Relaxed crystal structures

Mg2Zr3Zn4 (I4/mmm), relaxed in PBE:
{"group": "I4/mmm", "cell": {"a": 3.273, "c": 31.645}, "sites": [["Zr", "2a", 0, 0, 0], ["Zn", "4e", 0, 0, 0.4453], ["Zr", "4e", 0, 0, 0.1106], ["Zn", "4e", 0, 0, 0.3351], ["Mg", "4e", 0, 0, 0.2166]]}
